Relaxed structures from a DFT study of the coincidence interface of B20 CoSi(001) with Ti(0001)

They can include metastable forms and reference structures, such as a clean host or a free molecule. Learned potentials proposed many of the starting structures, and made any amorphous part.

A slab (Co72Si72Ti60, net moment 3.4 μB), relaxed in r2SCAN with the first 39 atoms held:
204
Lattice="8.7644 0 0 -4.3822 13.1466 0 0 0 34.3796" pbc="T T F"
Ti 0.111 4.222 15.821
Ti 4.551 6.603 15.824
Ti 4.428 11.947 15.753
Ti 4.497 1.356 15.985
Ti 0.084 9.249 15.973
Ti 2.911 4.484 16.287
Ti -1.334 6.698 16.257
Ti -2.708 9.281 16.319
Ti 7.466 1.507 16.439
Ti 1.796 1.921 16.409
Ti 3.014 9.566 16.444
Ti 6.134 4.07 16.453
Ti 1.827 7.018 16.479
Ti 1.752 12.111 16.463
Ti -1.797 12.254 16.529
Si -0.18 3.221 18.137
Si 4.22 3.202 18.105
Co 0.727 5.451 18.056
Co 5.112 5.558 18.065
Si 4.209 7.787 18.085
Co 0.681 0.978 18.205
Co 5.21 1.097 18.182
Si -0.12 7.792 18.172
Co 0.829 9.996 18.153
Co 5.079 10.062 18.215
Si 4.046 12.08 18.2
Si -0.081 12.095 18.338
Si 2.914 1.052 18.804
Si -1.48 5.448 18.763
Si 2.891 5.506 18.793
Si -1.456 9.915 18.802
Co -2.36 7.752 18.929
Co 2.01 3.299 18.951
Co 6.377 3.297 19.028
Co 2.012 7.764 19.027
Si 7.277 1.048 19.068
Si 2.903 9.891 19.064
Co -2.349 12.098 19.118
Co 1.991 12.1 19.223
Si 2.923 5.768 6.166
Co 0.696 5.777 6.292
Si -1.477 5.771 6.572
Co 5.091 5.793 6.611
Si 1.567 3.828 6.942
Si 1.562 7.749 6.882
Si 5.972 3.657 7.15
Si 5.981 7.921 7.17
Si 7.297 1.356 7.337
Si 2.92 1.694 7.29
Co 3.757 3.859 7.276
Co 3.74 7.703 7.261
Si 2.901 9.86 7.294
Si -1.485 10.21 7.341
Si -2.776 12.598 7.348
Co -0.6 3.805 7.402
Co -0.577 7.719 7.409
Si 1.605 12.097 7.357
Co 0.714 1.607 7.475
Co 0.7 9.96 7.482
Co 5.076 10.032 7.541
Co 5.106 1.546 7.564
Co 3.794 12.32 7.592
Co -0.571 12.404 7.582
Ti 0.128 5.776 8.882
Ti 2.978 5.767 8.891
Ti 5.901 5.797 8.958
Ti 1.575 3.094 9.394
Ti 4.424 3.051 9.395
Ti 7.383 3.059 9.417
Ti 4.438 8.45 9.367
Ti 1.494 8.463 9.366
Ti 0.099 0.479 9.51
Ti 5.885 0.459 9.506
Ti -1.419 8.56 9.458
Ti 0.045 11.037 9.51
Ti -2.881 11.124 9.51
Ti 2.989 0.49 9.59
Ti 3.009 11.079 9.615
Ti -1.349 6.613 11.43
Ti 1.51 6.694 11.401
Ti 3.01 4.157 11.507
Ti 5.895 4.155 11.555
Ti 4.54 6.747 11.638
Ti 7.371 1.427 11.699
Ti 1.514 1.561 11.686
Ti 2.98 9.212 11.651
Ti -2.957 9.401 11.669
Ti -1.382 11.898 11.749
Ti 0.126 4.161 11.774
Ti 1.405 12.045 11.762
Ti 4.513 1.579 11.916
Ti 0.154 9.45 11.919
Ti 4.508 12.087 11.96
Ti 2.879 5.751 13.759
Ti 1.796 3.135 13.929
Ti 7.221 3.065 13.92
Ti 6.184 5.657 13.861
Ti 0.162 6.081 13.86
Ti -1.553 8.26 13.869
Ti 2.769 10.892 13.908
Ti 2.83 0.425 14.002
Ti 6.206 0.432 14.037
Ti 0.16 0.867 14.049
Ti 4.476 3.471 14.047
Ti 1.756 8.303 13.968
Ti 4.453 8.643 14.02
Ti -2.613 10.898 14.022
Ti 0.073 11.354 14.175
Co 4.209 6.791 20.242
Co -0.151 2.396 20.333
Co 4.19 2.365 20.289
Si 0.701 4.635 20.297
Si 5.065 4.635 20.308
Co -0.192 6.777 20.256
Si 5.088 9.029 20.345
Si 0.696 0.233 20.435
Si 0.693 9.02 20.381
Co -0.198 11.125 20.398
Co 4.213 11.188 20.414
Si 5.061 0.257 20.457
Si 2.069 2.45 21.143
Si 2.068 6.808 21.132
Si 6.435 6.802 21.091
Si 6.437 2.446 21.185
Co -1.437 4.572 21.19
Co 2.941 4.584 21.181
Co -1.45 8.934 21.228
Si -2.322 11.186 21.221
Co 2.936 0.194 21.282
Co 7.325 0.205 21.316
Co 2.949 8.95 21.255
Si 2.068 11.19 21.278
Co 0.771 1.143 22.541
Si 4.246 3.272 22.547
Co 0.749 5.5 22.472
Co 5.131 5.5 22.468
Si -0.126 7.622 22.544
Si 4.265 7.625 22.542
Co 0.736 9.86 22.543
Co 5.145 9.862 22.534
Co 5.12 1.137 22.551
Si -0.127 3.278 22.555
Si -0.13 12.022 22.615
Si 4.261 12.024 22.618
Si -1.498 5.451 23.338
Si 2.887 5.451 23.341
Si 2.887 1.081 23.407
Si 7.256 1.078 23.413
Co 2.012 3.313 23.427
Co 6.392 3.313 23.426
Co -2.368 7.682 23.411
Co 2.013 7.677 23.42
Si -1.49 9.816 23.391
Si 2.889 9.814 23.4
Co -2.365 12.077 23.461
Co 2.012 12.066 23.477
Co -0.179 2.383 24.705
Co 4.2 2.391 24.717
Co -0.189 6.754 24.693
Co 4.198 6.754 24.691
Co -0.19 11.136 24.737
Co 4.199 11.134 24.731
Si 0.709 0.243 24.806
Si 5.085 0.243 24.808
Si 0.707 4.632 24.762
Si 5.088 4.629 24.763
Si 0.707 8.989 24.79
Si 5.092 8.989 24.789
Co 2.953 0.221 25.624
Co 7.339 0.222 25.624
Si 2.072 2.449 25.598
Si 6.452 2.45 25.598
Co -1.426 4.596 25.588
Co 2.954 4.598 25.588
Si 2.075 6.82 25.582
Si 6.456 6.821 25.581
Co -1.43 8.971 25.61
Co 2.955 8.97 25.611
Si -2.309 11.205 25.615
Si 2.075 11.203 25.619
Co 0.711 1.156 26.896
Co 5.094 1.154 26.899
Co 0.712 5.529 26.868
Co 5.094 5.53 26.868
Co 0.714 9.904 26.893
Co 5.095 9.904 26.892
Si 4.22 3.302 27.145
Si -0.16 7.668 27.145
Si 4.223 7.668 27.147
Si -0.163 3.304 27.151
Si -0.157 12.056 27.161
Si 4.224 12.056 27.164
Co 2.032 3.36 27.718
Co 6.415 3.36 27.719
Co -2.348 7.728 27.716
Co 2.035 7.727 27.717
Co -2.346 12.118 27.735
Co 2.037 12.118 27.737
Si 2.853 1.152 27.779
Si 7.235 1.154 27.781
Si -1.528 5.525 27.754
Si 2.854 5.525 27.755
Si -1.527 9.902 27.775
Si 2.856 9.901 27.778

A slab (Co72Si72Ti60), relaxed in r2SCAN with the first 39 atoms held:
204
Lattice="8.7644 0 0 -4.3822 13.1466 0 0 0 33.6983" pbc="T T F"
Ti 0.111 4.222 12.946
Ti 4.551 6.603 12.948
Ti 4.428 11.947 12.878
Ti 4.497 1.356 13.11
Ti 0.084 9.249 13.098
Ti 2.911 4.484 13.412
Ti -1.334 6.698 13.382
Ti -2.708 9.281 13.444
Ti 1.796 1.921 13.534
Ti 7.466 1.507 13.564
Ti 6.134 4.07 13.578
Ti 1.827 7.018 13.604
Ti 3.014 9.566 13.569
Ti 1.752 12.111 13.588
Ti -1.797 12.254 13.654
Si 4.22 3.202 15.23
Co 0.727 5.451 15.181
Co 5.112 5.558 15.19
Si 4.209 7.787 15.21
Co 0.681 0.978 15.33
Co 5.21 1.097 15.307
Si -0.18 3.221 15.262
Si -0.12 7.792 15.297
Co 0.829 9.996 15.277
Co 5.079 10.062 15.34
Si 4.046 12.08 15.325
Si -0.081 12.095 15.463
Si 2.914 1.052 15.929
Si -1.48 5.448 15.888
Si 2.891 5.506 15.918
Si -1.456 9.915 15.927
Co 2.01 3.299 16.076
Co -2.36 7.752 16.054
Si 7.277 1.048 16.193
Co 6.377 3.297 16.153
Co 2.012 7.764 16.151
Si 2.903 9.891 16.189
Co -2.349 12.098 16.243
Co 1.991 12.1 16.348
Ti 5.667 0.402 6.54
Ti 1.327 3.122 6.55
Ti 5.674 5.643 6.519
Ti 0.098 0.335 6.589
Ti 4.449 2.95 6.611
Ti 0.076 5.617 6.552
Ti 4.489 8.211 6.586
Ti 1.29 8.367 6.556
Ti -0.004 10.922 6.621
Ti -3.058 11.035 6.582
Ti 3.006 0.511 6.917
Ti 7.359 3.273 6.901
Ti 2.971 5.885 6.894
Ti -1.395 8.492 6.905
Ti 2.941 11.214 6.952
Ti 7.275 1.168 8.644
Ti -1.49 6.427 8.616
Ti 2.906 9.076 8.643
Ti 2.919 3.829 8.66
Ti 1.273 1.534 8.761
Ti 5.629 4.146 8.792
Ti 1.235 6.816 8.754
Ti -3.131 9.437 8.763
Ti -1.507 11.708 8.768
Ti 1.193 12.069 8.833
Ti 0.189 4.183 9.02
Ti 4.594 6.806 9.016
Ti 4.553 1.541 9.085
Ti 0.173 9.462 9.083
Ti 4.547 12.07 9.086
Ti 7.202 3.001 10.949
Ti 2.837 5.693 10.866
Ti -1.587 8.26 10.934
Ti 2.742 10.901 10.935
Ti 2.801 0.407 11.041
Ti 1.851 3.097 11.107
Ti 6.268 5.612 11.114
Ti 6.267 0.411 11.182
Ti 0.173 0.903 11.195
Ti 0.203 6.162 11.155
Ti 1.837 8.336 11.155
Ti 4.472 8.748 11.198
Ti -2.556 10.914 11.186
Ti 4.498 3.494 11.264
Ti 0.088 11.41 11.323
Co 4.192 2.369 17.411
Si 0.701 4.633 17.422
Si 5.069 4.643 17.428
Co -0.182 6.769 17.384
Co 4.206 6.797 17.37
Co -0.144 2.393 17.455
Si 0.688 9.016 17.507
Si 5.1 9.032 17.473
Co -0.187 11.121 17.52
Co 4.215 11.192 17.535
Si 0.708 0.236 17.563
Si 5.054 0.256 17.581
Si 6.442 6.812 18.213
Si 2.07 2.442 18.271
Si 6.442 2.45 18.306
Co -1.437 4.581 18.318
Co 2.942 4.582 18.301
Si 2.07 6.808 18.256
Si -2.314 11.185 18.342
Co 2.937 0.204 18.404
Co 7.324 0.207 18.434
Co -1.448 8.949 18.354
Co 2.95 8.952 18.375
Si 2.07 11.191 18.4
Co 0.746 5.499 19.595
Co 5.125 5.506 19.586
Co 0.749 1.14 19.666
Co 5.123 1.14 19.669
Si -0.126 3.277 19.673
Si 4.247 3.276 19.665
Si -0.131 7.625 19.661
Si 4.264 7.631 19.664
Co 0.74 9.86 19.665
Co 5.127 9.868 19.655
Si -0.133 12.024 19.728
Si 4.262 12.03 19.738
Si 2.881 1.082 20.522
Si 7.262 1.085 20.537
Co 2.018 3.323 20.537
Co 6.392 3.325 20.541
Si -1.497 5.458 20.465
Si 2.888 5.455 20.468
Co -2.37 7.68 20.53
Co 2.011 7.68 20.535
Si -1.494 9.818 20.51
Si 2.891 9.819 20.526
Co -2.366 12.073 20.576
Co 2.009 12.075 20.59
Co -0.175 2.408 21.829
Co 4.205 2.407 21.827
Co -0.176 6.768 21.814
Co 4.207 6.769 21.813
Co -0.18 11.148 21.849
Si 0.696 0.257 21.899
Si 5.072 0.256 21.902
Si 0.695 4.639 21.866
Si 5.075 4.639 21.866
Si 0.695 9 21.888
Si 5.081 9.002 21.886
Co 4.207 11.15 21.851
Si 2.063 2.449 22.691
Si 6.444 2.45 22.693
Co -1.448 4.59 22.728
Co 2.935 4.59 22.729
Si 2.067 6.817 22.681
Si 6.449 6.817 22.68
Co -1.45 8.96 22.744
Co 2.934 8.96 22.746
Si -2.315 11.202 22.708
Si 2.066 11.201 22.713
Co 2.933 0.209 22.754
Co 7.317 0.209 22.755
Co 0.755 1.126 24.03
Co 5.137 1.126 24.031
Co 0.754 5.502 24.015
Co 5.136 5.503 24.015
Co 0.754 9.878 24.029
Co 5.137 9.879 24.029
Si -0.128 3.274 24.083
Si 4.254 3.274 24.083
Si -0.127 7.645 24.08
Si 4.257 7.645 24.081
Si -0.127 12.033 24.095
Si 4.256 12.033 24.096
Si 2.888 1.066 24.903
Si 7.27 1.066 24.903
Co 2.01 3.295 24.903
Co 6.392 3.295 24.904
Si -1.494 5.445 24.889
Si 2.889 5.445 24.889
Co -2.373 7.671 24.901
Co 2.01 7.671 24.901
Si -1.492 9.824 24.9
Si 2.891 9.824 24.901
Co -2.372 12.055 24.913
Co 2.01 12.056 24.914
Co -0.13 2.385 26.191
Co 4.252 2.384 26.192
Co -0.129 6.76 26.187
Co 4.253 6.76 26.187
Co -0.129 11.143 26.198
Co 4.253 11.143 26.198
Si 0.711 0.23 26.42
Si 5.093 0.23 26.42
Si 0.712 4.611 26.413
Si 5.094 4.611 26.413
Si 0.713 8.988 26.416
Si 5.095 8.988 26.416
Co 2.905 0.168 26.989
Co 7.287 0.168 26.99
Si 2.098 2.353 27.03
Si 6.481 2.353 27.03
Co -1.476 4.551 26.98
Co 2.906 4.55 26.98
Si 2.099 6.73 27.026
Si 6.482 6.73 27.025
Co -1.475 8.927 26.985
Co 2.907 8.927 26.986
Si -2.283 11.111 27.035
Si 2.1 11.111 27.035

A slab (Co72Si72Ti60, net moment 19.2 μB), relaxed in r2SCAN with the first 39 atoms held:
204
Lattice="8.7644 0 0 -4.3822 13.1466 0 0 0 33.6983" pbc="T T F"
Ti 0.111 4.222 12.946
Ti 4.551 6.603 12.948
Ti 4.428 11.947 12.878
Ti 4.497 1.356 13.11
Ti 0.084 9.249 13.098
Ti 2.911 4.484 13.412
Ti -1.334 6.698 13.382
Ti -2.708 9.281 13.444
Ti 1.796 1.921 13.534
Ti 7.466 1.507 13.564
Ti 6.134 4.07 13.578
Ti 1.827 7.018 13.604
Ti 3.014 9.566 13.569
Ti 1.752 12.111 13.588
Ti -1.797 12.254 13.654
Si 4.22 3.202 15.23
Co 0.727 5.451 15.181
Co 5.112 5.558 15.19
Si 4.209 7.787 15.21
Co 0.681 0.978 15.33
Co 5.21 1.097 15.307
Si -0.18 3.221 15.262
Si -0.12 7.792 15.297
Co 0.829 9.996 15.277
Co 5.079 10.062 15.34
Si 4.046 12.08 15.325
Si -0.081 12.095 15.463
Si 2.914 1.052 15.929
Si -1.48 5.448 15.888
Si 2.891 5.506 15.918
Si -1.456 9.915 15.927
Co 2.01 3.299 16.076
Co -2.36 7.752 16.054
Si 7.277 1.048 16.193
Co 6.377 3.297 16.153
Co 2.012 7.764 16.151
Si 2.903 9.891 16.189
Co -2.349 12.098 16.243
Co 1.991 12.1 16.348
Ti 1.329 3.098 6.541
Ti 0.042 5.627 6.548
Ti 5.707 5.728 6.529
Ti 0.015 0.372 6.588
Ti 5.701 0.485 6.575
Ti 4.419 2.982 6.581
Ti 4.403 8.273 6.561
Ti 1.309 8.386 6.552
Ti -0.001 10.908 6.604
Ti -3.074 11.028 6.577
Ti 2.992 0.577 6.88
Ti 7.375 3.214 6.857
Ti 2.993 5.842 6.867
Ti -1.4 8.487 6.872
Ti 2.963 11.115 6.902
Ti -1.469 6.444 8.643
Ti 7.281 1.189 8.693
Ti 2.919 3.809 8.669
Ti 1.259 6.804 8.726
Ti 2.905 9.074 8.688
Ti -3.121 9.432 8.744
Ti -1.492 11.724 8.738
Ti 1.271 1.521 8.755
Ti 5.65 4.149 8.75
Ti 1.229 12.061 8.789
Ti 0.186 4.185 9.018
Ti 4.595 6.811 9.009
Ti 4.553 1.543 9.078
Ti 0.17 9.468 9.078
Ti 4.542 12.067 9.083
Ti 2.836 5.693 10.857
Ti -1.583 8.262 10.935
Ti 2.743 10.91 10.944
Ti 2.797 0.41 11.037
Ti 7.203 3.01 10.956
Ti 1.844 3.099 11.106
Ti 6.258 5.614 11.111
Ti 0.199 6.151 11.146
Ti 6.251 0.415 11.178
Ti 0.166 0.894 11.198
Ti 4.496 3.491 11.249
Ti 1.826 8.333 11.155
Ti 4.47 8.742 11.194
Ti -2.557 10.915 11.169
Ti 0.086 11.411 11.301
Co 4.191 2.369 17.414
Si 0.702 4.635 17.421
Si 5.065 4.639 17.431
Co -0.19 6.772 17.382
Co 4.209 6.795 17.37
Co -0.153 2.398 17.456
Si 0.69 9.018 17.505
Si 5.092 9.033 17.472
Co -0.198 11.125 17.521
Co 4.211 11.192 17.538
Si 0.699 0.236 17.562
Si 5.058 0.258 17.579
Si 6.437 6.809 18.219
Si 2.067 2.446 18.271
Si 6.437 2.447 18.31
Co -1.438 4.573 18.317
Co 2.94 4.586 18.303
Si 2.066 6.809 18.257
Co -1.447 8.943 18.348
Si -2.321 11.185 18.349
Co 2.94 0.198 18.397
Co 7.32 0.206 18.438
Co 2.947 8.951 18.378
Si 2.066 11.191 18.402
Co 0.74 5.498 19.595
Co 5.123 5.502 19.591
Co 0.75 1.139 19.664
Co 5.113 1.138 19.671
Si -0.128 3.276 19.679
Si 4.244 3.276 19.669
Si -0.134 7.623 19.664
Si 4.263 7.629 19.667
Co 0.73 9.859 19.664
Co 5.125 9.864 19.657
Si -0.137 12.023 19.733
Si 4.259 12.028 19.741
Si 2.877 1.081 20.525
Si 7.259 1.082 20.539
Co 2.018 3.323 20.542
Co 6.39 3.32 20.546
Si -1.501 5.454 20.468
Si 2.884 5.455 20.468
Co -2.37 7.679 20.535
Co 2.009 7.679 20.539
Si -1.499 9.816 20.513
Si 2.886 9.817 20.527
Co -2.368 12.074 20.581
Co 2.006 12.072 20.594
Co -0.183 2.404 21.834
Co 4.195 2.404 21.835
Co -0.186 6.764 21.819
Co 4.198 6.765 21.818
Si 0.69 0.255 21.9
Si 5.066 0.255 21.903
Si 0.691 4.637 21.866
Si 5.07 4.637 21.867
Si 0.69 8.998 21.889
Si 5.076 8.999 21.887
Co -0.19 11.144 21.855
Co 4.198 11.146 21.855
Si 2.057 2.45 22.694
Si 6.438 2.45 22.696
Co -1.451 4.587 22.741
Co 2.931 4.588 22.742
Si 2.061 6.817 22.684
Si 6.443 6.817 22.683
Si -2.322 11.201 22.712
Si 2.06 11.201 22.716
Co 2.928 0.206 22.766
Co 7.311 0.206 22.766
Co -1.454 8.958 22.757
Co 2.93 8.958 22.757
Co 0.749 1.135 24.034
Co 5.13 1.135 24.035
Co 0.747 5.512 24.019
Co 5.129 5.512 24.019
Co 0.748 9.888 24.035
Co 5.13 9.889 24.034
Si -0.143 3.273 24.096
Si 4.238 3.273 24.097
Si -0.142 7.644 24.094
Si 4.241 7.645 24.094
Si -0.143 12.032 24.109
Si 4.241 12.033 24.109
Si 2.872 1.068 24.919
Si 7.255 1.068 24.919
Co 1.992 3.297 24.92
Co 6.374 3.297 24.92
Si -1.509 5.448 24.905
Si 2.873 5.448 24.906
Co -2.39 7.672 24.918
Co 1.992 7.672 24.918
Si -1.508 9.826 24.917
Si 2.875 9.826 24.917
Co -2.39 12.056 24.931
Co 1.992 12.056 24.931
Co -0.149 2.364 26.201
Co 4.233 2.364 26.201
Co -0.148 6.741 26.196
Co 4.234 6.741 26.196
Co -0.148 11.123 26.207
Co 4.234 11.123 26.207
Si 0.722 0.217 26.467
Si 5.104 0.217 26.468
Si 0.724 4.598 26.462
Si 5.106 4.598 26.462
Si 0.724 8.975 26.465
Si 5.106 8.975 26.464
Co 2.91 0.156 27.043
Co 7.292 0.156 27.043
Co -1.471 4.539 27.035
Co 2.912 4.539 27.035
Co -1.47 8.916 27.04
Co 2.912 8.916 27.04
Si 2.091 2.366 27.085
Si 6.473 2.366 27.085
Si 2.092 6.744 27.081
Si 6.474 6.744 27.081
Si -2.29 11.125 27.091
Si 2.093 11.125 27.09
